Relaxed structures: amorphous Hf70Ti17Al13 oxide

A learned potential made each cell by melting and quenching, and DFT then relaxed it at 0 K.

A cell of the glass, with its volume free (Al4Hf24O66Ti6), relaxed in r2SCAN+rVV10:
100
Lattice="10.4964 0 0 0 10.4964 0 0 0 10.4964" pbc="T T T"
O 8.614 0.494 0.088
O 2.824 1.908 0.14
O 0.647 5.102 0.079
O 8.985 2.924 0.313
Hf 5.797 5.332 0.277
Hf 6.661 0.69 0.752
Al 8.486 4.453 0.939
Hf 2.342 6.237 0.938
O 4.003 5.064 0.995
O 3.948 7.69 0.988
O 1.163 7.982 1.019
O 6.582 7.076 1.121
O 0.294 10.455 1.111
O 0.654 2.773 1.406
O 2.884 10.16 1.539
Ti 9.661 1.58 1.563
O 6.074 9.407 1.618
O 5.051 1.946 1.719
O 6.902 4.322 1.713
O 9.045 8.593 1.87
O 7.671 1.646 2.179
O 9.493 4.913 2.252
Ti 7.328 8.1 2.51
Hf 4.085 8.798 2.61
Al 0.612 4.095 2.658
O 1.863 5.377 2.702
Hf 0.737 9.085 2.685
Hf 3.163 1.354 2.789
Hf 6.287 2.89 3.01
O 9.78 1.814 3.359
O 1.992 2.998 3.382
O 4.564 0.068 3.504
O 1.498 0.3 3.519
O 2.415 8.253 3.598
O 7.925 6.792 3.679
O 5.61 8.081 3.806
Ti 8.722 5.123 4.02
O 4.818 3.739 4.14
O 7.793 9.371 4.058
O 10.388 4.305 4.32
O 10.421 8.111 4.298
O 7.445 3.952 4.543
Hf 2.925 4.485 4.532
O 3.805 6.369 4.557
O 6.522 1.615 4.672
Hf 0.759 1.705 4.843
Hf 6.003 10.001 4.811
O 3.195 1.644 4.961
Ti 8.875 7.914 5.17
O 9.858 0.158 5.416
Ti 2.303 7.47 5.359
O 1.513 5.933 5.502
O 9.119 6.003 5.678
Hf 8.307 1.42 5.784
Hf 5.258 7.084 5.754
O 4.344 9.104 5.816
O 1.616 3.448 5.916
O 9.77 2.681 6.079
Hf 5.888 3.525 6.127
O 7.003 8.057 6.12
O 3.853 4.181 6.427
Hf 10.493 4.578 6.422
O 6.785 0.137 6.554
O 1.288 0.904 6.72
O 5.912 5.455 6.709
Hf 2.926 2.141 6.843
O 1.632 8.655 6.772
O 9.367 8.593 6.904
O 3.599 7.081 7.025
Al 0.057 10.114 7.059
O 7.522 2.787 7.196
O 4.945 2.118 7.339
Ti 3.727 9.334 7.621
Hf 7.549 9.233 7.691
O 8.928 0.456 7.783
O 0.367 5.981 7.826
Hf 3.973 5.297 8.22
O 5.423 8.973 8.152
O 3.243 0.59 8.318
O 9.991 3.821 8.499
O 2.776 3.46 8.595
Hf 1.244 7.625 8.57
Hf 8.666 2.176 8.91
O 0.483 9.567 8.952
O 5.211 4.04 9.289
Al 9.828 5.552 9.319
O 2.557 6.227 9.342
O 5.263 6.621 9.287
O 2.946 8.81 9.251
O 0.435 1.518 9.446
Hf 4.627 2.018 9.363
O 6.692 1.944 9.64
O 9.916 7.347 9.564
O 7.508 8.9 9.705
Hf 1.23 3.211 9.945
O 8.163 5.313 9.978
Hf 1.988 0.085 10.15
O 5.005 0.081 10.147
Hf 5.424 8.446 10.205
Hf 9.497 9.079 10.484

A cell of the glass, with its volume free (Al4Hf24O66Ti6), relaxed in r2SCAN+rVV10:
100
Lattice="10.5152 0 0 0 10.5152 0 0 0 10.5152" pbc="T T T"
O 9.056 4.974 0.032
O 2.637 8.591 0.091
Hf 6.174 9.212 0.084
O 2.179 1.315 0.302
O 4.066 5.574 0.323
O 7.715 7.423 0.56
O 7.935 10.247 0.748
O 10.507 3.095 0.751
Ti 3.869 7.369 1.033
Hf 0.783 8.685 0.963
O 5.203 0.273 1.137
O 0.192 6.785 1.093
Hf 5.493 4.146 1.155
Ti 0.702 4.924 1.168
O 0.344 0.064 1.636
Hf 8.557 3.378 1.636
Ti 1.043 1.81 1.665
O 2.044 3.861 1.702
O 6.706 2.546 1.78
O 4.203 2.597 1.805
O 5.239 8.143 1.944
O 7.225 5.051 2.062
Hf 8.826 6.694 2.118
O 2.401 7.757 2.245
O 9.386 1.869 2.646
O 9.795 4.845 2.555
O 9.733 8.578 2.572
Hf 8.862 10.482 2.592
O 4.731 5.027 2.793
Hf 5.465 1.29 2.929
O 6.94 10.318 3.29
O 1.667 1.966 3.398
Hf 3.202 3.748 3.434
O 7.495 7.291 3.491
O 2.032 5.47 3.55
Hf 5.87 8.621 3.948
Hf 6.407 5.224 4.048
Ti 2.19 7.259 4.004
O 4.477 10.202 4.01
O 0.125 6.865 4.124
O 7.061 3.341 4.201
O 4.458 2.367 4.37
O 3.892 7.739 4.454
Al 10.236 8.52 4.546
O 9.504 10.128 4.531
O 1.509 8.971 4.802
O 10.047 3.356 5.031
Al 1.089 2.22 5.081
Hf 0.53 5.137 5.104
O 5.946 6.911 5.197
O 2.124 3.685 5.311
O 4.665 4.709 5.267
O 7.943 5.35 5.58
Hf 3.223 9.938 5.592
Hf 8.147 3.259 5.841
O 2.574 1.341 5.938
O 2.232 6.3 5.945
O 6.857 9.068 5.927
Al 9.314 0.301 6.105
O 7.818 1.201 6.105
O 9.418 7.981 6.101
O 0.197 1.29 6.293
Hf 4.244 6.47 6.251
Hf 4.224 2.801 6.416
O 5.015 0.683 6.529
Hf 7.559 7.124 6.497
O 4.169 8.625 6.789
O 6.173 3.188 6.962
O 0.057 5.574 6.981
Ti 6.527 10.498 7.115
O 5.931 6.359 7.641
O 2.011 9.907 7.642
O 9.314 10.013 7.646
O 3.826 4.558 7.751
Hf 1.556 1.364 7.899
O 1.156 3.384 7.917
O 8.615 3.687 7.856
Hf 1.776 5.461 7.982
Hf 10.078 8.13 8.069
O 3.448 1.92 8.328
O 3.465 6.73 8.257
O 8.511 6.882 8.37
O 1.306 7.459 8.542
O 7.062 1.145 8.571
Hf 3.26 8.717 8.652
Hf 6.904 3.097 8.824
O 7.089 9.315 8.819
Ti 4.827 5.693 9.012
O 10.419 1.443 9.127
Hf 10.106 3.503 9.232
O 4.574 10.14 9.352
Hf 8.736 0.301 9.493
O 1.054 4.976 9.829
O 6.541 5.056 9.83
O 5.18 3.046 9.921
Al 7.941 6.172 9.871
O 4.956 7.654 9.93
O 10.083 9.112 9.903
O 8.351 2.466 10.214
Hf 4.07 1.385 10.287

A cell of the glass, with its volume free (Al6Hf24O67Ti5), relaxed in r2SCAN+rVV10:
102
Lattice="10.6512 0 0 0 10.6512 0 0 0 10.6512" pbc="T T T"
O 5.923 2.776 0.033
Ti 10.152 0.703 0.267
O 5.699 0.037 0.45
Hf 1.97 3.398 0.546
O 9.88 5.173 0.546
Al 3.983 0.48 0.632
O 0.323 2.224 0.606
O 3.71 4.625 0.776
Hf 0.89 8.662 0.77
O 2.944 9.713 0.833
Hf 8.427 7.017 0.877
O 8.217 1.139 1.038
O 3.391 2.034 1.147
O 2.375 7.194 1.243
O 10.164 10.071 1.554
Hf 4.992 3.364 1.698
O 6.713 7.403 1.798
O 10.179 7.551 1.977
O 1.431 4.161 2.352
Hf 10.615 5.569 2.52
O 6.238 4.606 2.678
O 8.593 5.729 2.656
Hf 3.245 8.404 2.679
O 5 9.379 2.722
O 5.726 1.776 2.763
O 4.344 6.732 2.912
O 1.373 9.081 2.863
Hf 7.606 0.939 3.012
O 7.867 9.457 3.23
Ti 6.346 8.346 3.253
O 8.332 2.775 3.503
O 3.944 3.656 3.529
Hf 10.198 9.391 3.627
O 9.498 0.608 3.924
Ti 5.107 5.493 3.871
O 3.498 0.627 4.132
O 1.206 6.168 4.079
O 10.076 4.472 4.248
Hf 7.88 4.646 4.246
Hf 2.126 4.138 4.4
O 6.587 6.605 4.418
O 1.248 2.396 4.526
Hf 4.827 1.977 4.655
Hf 9.973 2.344 4.81
O 3.2 8.354 4.82
O 9.636 7.937 4.95
O 6.667 1.056 4.969
O 5.988 4.022 5.2
O 3.72 5.542 5.296
O 0.802 10.015 5.298
O 6.169 8.946 5.394
Hf 2.833 10.17 5.591
Hf 10.579 6.136 5.669
O 8.571 5.861 5.832
Hf 7.757 7.76 5.873
O 3.536 3.053 6.112
O 8.614 3.33 6.074
O 1.127 4.521 6.219
O 4.515 0.669 6.51
Hf 3.319 7.158 6.545
Hf 6.483 10.58 6.616
O 9.994 1.343 6.701
O 8.297 9.671 6.72
Hf 4.941 4.585 6.849
O 1.267 7.135 6.91
Al 0.243 10.504 6.902
O 5.268 6.669 7.13
O 3.427 8.99 7.333
O 1.925 0.351 7.453
Ti 8.775 2.498 7.622
O 7.171 1.579 7.788
O 6.757 4.731 7.812
Hf 3.432 1.888 7.88
O 7.661 7.538 7.88
O 10.483 9.103 7.874
O 3.157 5.579 8.05
Hf 1.31 4.555 8.213
O 10.288 5.897 8.333
O 4.887 3.159 8.355
O 10.196 3.45 8.536
Al 6.504 6.357 8.508
Al 0.367 7.531 8.537
O 6.524 10.051 8.75
Hf 8.58 9.165 8.775
O 2.129 2.886 9.019
Hf 2.709 9.618 9.126
O 9.002 0.481 9.362
Al 6.183 3.959 9.361
O 3.821 0.611 9.451
O 7.96 3.23 9.483
O 1.834 7.8 9.514
Ti 9.219 4.737 9.607
O 5.354 5.603 9.72
O 4.426 8.227 9.841
O 7.822 5.932 9.877
Hf 7.103 1.213 9.996
O 9.924 7.966 10.04
O 1.636 5.152 10.145
O 0.909 10.307 10.062
Hf 3.414 6.279 10.23
Al 5.868 9.155 10.2
O 7.517 8.589 10.465

A cell of the glass, with its volume free (Al4Hf24O66Ti6), relaxed in r2SCAN+rVV10:
100
Lattice="10.5684 0 0 0 10.5684 0 0 0 10.5684" pbc="T T T"
O 10.318 5.175 0.091
Hf 3.704 8.518 0.058
O 2.47 4.095 0.206
Hf 0.447 3.214 0.276
Hf 10.303 10.425 0.37
Hf 6.55 10.129 0.536
Ti 7.803 2.18 0.666
O 7.514 6.231 0.738
O 1.085 1.269 0.907
O 2.121 9.5 1.132
Ti 2.946 0.762 1.194
O 4.988 5.006 1.158
Ti 3.267 5.626 1.236
O 8.492 0.271 1.26
O 4.583 9.931 1.348
O 9.169 3.01 1.559
O 9.574 7.095 1.559
O 6.328 1.522 1.681
O 4.05 7.389 1.76
Ti 0.16 5.739 1.899
O 1.587 6.836 2.171
O 6.897 8.99 2.242
O 10.302 9.446 2.234
O 3.187 2.145 2.277
O 0.884 3.796 2.274
Al 1.254 8.583 2.38
Hf 7.982 6.346 2.7
O 7.201 4.434 2.789
O 3.252 4.784 2.946
Hf 5.013 8.616 3.142
Hf 8.553 9.829 3.233
O 9.612 5.266 3.289
Al 5.801 1.327 3.365
Hf 5.356 4.712 3.35
Hf 9.619 3.17 3.534
O 6.094 6.699 3.485
O 4.552 0.048 3.631
Ti 2.311 3.23 3.622
O 9.96 1.134 3.669
O 8.634 7.862 3.977
O 1.695 9.263 3.964
O 7.238 0.658 4.115
O 5.246 2.821 4.109
O 2.247 1.351 4.53
O 3.978 7.595 4.625
O 0.69 3.48 4.712
O 6.173 8.931 4.853
Hf 0.571 0.203 4.987
O 8.328 3.28 5.025
Al 3.675 0.459 5.07
O 0.592 6.877 5.187
O 3.06 3.719 5.329
O 9.108 9.874 5.299
O 5.444 5.03 5.397
Hf 2.23 7.969 5.511
Hf 6.194 7.01 5.59
O 8.097 6.026 5.837
O 5.114 1.13 5.938
Hf 9.51 7.744 5.91
Hf 7.112 10.365 6.012
Hf 4.874 3.138 6.223
O 3.136 9.914 6.306
O 0.574 9.155 6.423
O 0.495 1.432 6.542
Ti 8.269 4.272 6.46
Hf 1.435 3.32 6.625
O 7.59 8.353 6.798
O 6.738 3.557 7.237
O 3.023 2.089 7.264
O 9.827 3.691 7.291
O 5.098 7.097 7.254
O 7.977 1.253 7.418
O 2.241 7.36 7.427
O 5.792 9.888 7.452
O 2.476 4.635 7.793
Hf 4.065 0.173 8.022
O 9.918 7.334 8.03
Hf 9.857 1.654 8.105
O 5.068 2.051 8.35
Hf 3.576 6.23 8.39
Hf 0.882 8.657 8.404
Al 6.8 2.223 8.541
Hf 6.432 8.196 8.526
O 7.502 6.306 8.785
O 0.002 10.48 8.834
O 1.096 2.732 8.91
O 4.685 4.553 8.935
O 2.755 9.403 8.995
Hf 3.253 3.087 9.141
O 5.216 9.547 9.636
O 5.117 7.062 9.75
O 7.087 1.003 9.83
O 7.189 3.442 9.929
Hf 9.096 7.008 10.029
O 7.767 8.711 10.017
O 3.435 1.24 10.085
O 9.515 1.882 10.087
Hf 6.285 5.286 10.068
O 2.684 6.717 10.166
O 0.034 8.452 10.265

A cell of the glass, with its volume free (Al4Hf24O66Ti6), relaxed in r2SCAN+rVV10:
100
Lattice="10.4436 0 0 0 10.4436 0 0 0 10.4436" pbc="T T T"
O 5.47 0.814 0.115
O 4.776 6.038 0.314
Ti 8.932 6.996 0.338
O 5.815 3.492 0.39
O 3.147 3.9 0.43
O 6.093 8.38 0.469
Al 6.562 10.011 0.541
Ti 1.523 4.783 0.646
O 3.266 8.25 0.55
O 0.159 1.622 0.696
Al 9.563 3.19 0.66
O 8.583 4.754 0.804
Ti 9.347 0.189 0.943
O 2.787 0.7 0.93
Hf 4.124 2.162 0.958
O 8.146 2.079 1.19
Hf 6.565 5.168 1.154
O 9.007 8.689 1.39
O 0.893 9.58 1.379
O 10.362 6.515 1.519
Hf 3.676 6.791 2.022
O 0.162 3.876 2.055
O 7.702 6.693 2.111
O 7.046 10.278 2.229
O 2.319 5.295 2.434
Hf 1.465 0.759 2.614
O 5.431 2.015 2.568
O 5.246 5.435 2.718
O 9.554 0.63 2.776
O 2.846 2.448 2.83
Hf 0.195 8.205 2.828
O 7.443 3.928 2.892
Hf 9.198 5.23 2.955
O 4.922 8.148 3.037
Hf 6.995 8.431 2.997
Hf 7.428 1.779 3.088
O 2.373 7.786 3.261
O 3.307 0.066 3.531
Hf 1.6 3.82 3.701
O 0.926 9.736 3.943
Al 3.585 8.861 4.023
O 8.911 8.895 4.046
O 10.064 6.729 4.096
Ti 6.196 4.884 4.248
Hf 4.349 1.613 4.277
O 0.797 1.858 4.438
O 10.195 4.245 4.503
O 7.808 5.72 4.559
O 6.01 0.454 4.697
O 8.549 1.738 4.825
O 5.849 3.136 4.922
Hf 9.865 0.146 4.977
O 6.691 8.199 4.993
O 2.766 4.182 5.221
O 5.211 5.926 5.297
Hf 8.652 7.303 5.569
O 3.981 8.936 5.782
Hf 9.855 3.014 6.005
O 3.866 1.376 6.188
Hf 6.177 9.642 6.274
Hf 3.689 5.512 6.437
O 1.01 9.688 6.45
O 8.289 9.308 6.536
O 7.987 3.611 6.626
O 2.266 6.949 6.674
Ti 6.294 2.897 6.791
O 10.094 7.405 6.936
Ti 2.473 8.779 7.021
O 9.712 0.961 7.14
O 4.64 3.796 7.124
O 1.04 2.66 7.175
O 7.687 6.386 7.221
O 10.109 4.734 7.259
O 6.502 1.283 7.616
Hf 2.987 2.437 7.567
Hf 9.893 9.255 7.891
O 2.597 4.591 8.06
O 6.048 8.628 8.113
Hf 0.948 6.12 8.169
O 4.598 6.299 8.205
Hf 8.398 4.808 8.368
Al 7.325 7.504 8.502
O 6.506 3.847 8.551
O 3.501 9.215 8.551
O 1.209 8.285 8.66
O 2.087 1.007 8.803
Hf 0.222 1.806 8.869
O 4.218 2.455 9.206
O 8.793 2.827 9.287
Hf 4.438 4.509 9.272
O 8.69 8.264 9.261
O 9.767 6.046 9.383
Hf 6.851 2.029 9.627
Hf 4.664 7.835 9.552
O 10.408 10.292 9.575
O 7.221 6.22 9.786
O 0.566 3.694 9.927
O 1.95 6.121 10.036
O 7.905 0.216 10.051
Hf 2.035 9.742 10.063

A cell of the glass, with its volume free (Al4Hf24O66Ti6), relaxed in r2SCAN+rVV10:
100
Lattice="10.4229 0 0 0 10.4229 0 0 0 10.4229" pbc="T T T"
Al 8.227 5.661 0.246
O 4.381 10.285 0.161
O 6.532 6.286 0.547
O 4.157 4.679 0.566
Hf 8.131 10.118 0.575
O 1.216 0.364 0.669
O 4.374 7.639 0.675
Hf 0.946 5.607 0.867
Al 0.743 9.129 0.885
O 5.063 2.369 1.307
O 2.456 2.762 1.303
Hf 0.543 2.103 1.354
O 1.524 7.646 1.397
O 7.832 4.318 1.544
O 9.439 6.334 1.517
O 9.032 1.314 1.603
O 7.585 8.432 1.554
O 0.074 4.012 1.741
Hf 7.02 2.534 1.811
Ti 6.09 7.448 1.935
Hf 4.641 0.375 1.993
O 6.699 0.458 1.964
O 9.849 9.387 2.153
Hf 3.828 3.922 2.396
O 2.274 5.495 2.495
Hf 3.158 7.705 2.617
O 2.837 9.766 2.673
O 5.186 8.9 2.923
O 4.745 6.296 2.974
O 3.682 1.783 3.214
Hf 9.176 4.71 3.162
Hf 8.994 7.855 3.227
O 0.726 1.279 3.329
O 5.717 3.765 3.337
O 7.252 6.686 3.343
Hf 9.242 0.547 3.543
O 8.405 2.592 3.546
Al 2.379 0.647 3.906
O 10.141 6.351 3.974
O 7.804 9.503 4.033
O 0.355 3.937 4.316
O 3.453 4.271 4.428
O 2.152 7.449 4.367
Hf 5.93 5.532 4.484
O 6.356 1.463 4.742
O 7.828 4.745 4.808
Hf 1.745 5.408 4.775
O 9.95 8.956 4.817
Hf 6.001 9.641 4.916
Hf 4.536 2.43 5.004
O 4.21 0.104 5.056
O 1.71 10.103 5.222
O 2.514 1.956 5.349
O 9.203 1.169 5.492
O 5.496 7.647 5.472
Hf 7.705 2.847 5.551
Ti 1.127 8.464 5.676
Hf 0.584 2.615 5.87
O 5.748 3.977 5.965
O 3.351 6.074 6.334
O 1.521 4.245 6.582
Ti 8.899 10.02 6.669
O 6.896 10.141 6.71
Hf 3.001 0.443 6.843
O 0.787 6.804 6.826
O 2.829 8.71 6.762
O 4.583 1.801 6.941
O 9.311 3.29 6.881
Ti 4.213 7.523 6.902
O 1.05 1.218 7.187
O 8.424 8.217 7.2
O 0.246 9.321 7.354
O 7.062 2.33 7.522
Ti 5.5 3.538 7.86
O 9.018 0.609 8.138
Hf 2.053 5.52 8.077
O 4.522 9.755 8.101
O 5.735 7.22 8.16
O 3.899 4.413 8.385
Hf 10.067 7.674 8.405
Hf 6.117 0.676 8.457
Al 7.242 7.968 8.488
Hf 8.721 2.841 8.824
O 3.412 6.992 8.774
O 2.626 1.306 8.908
O 6.454 4.657 8.865
Hf 0.691 0.4 8.992
O 5.142 2.299 9.219
O 8.398 6.981 9.372
O 6.98 9.468 9.425
O 0.816 6.522 9.463
O 1.96 9.109 9.513
Ti 3.704 8.881 9.608
O 9.122 4.503 9.692
Hf 4.993 5.915 9.693
O 10.355 2.113 9.781
O 1.784 4.333 9.751
Hf 3.328 2.897 9.903
O 9.875 9.221 9.979
O 7.46 1.61 10.095
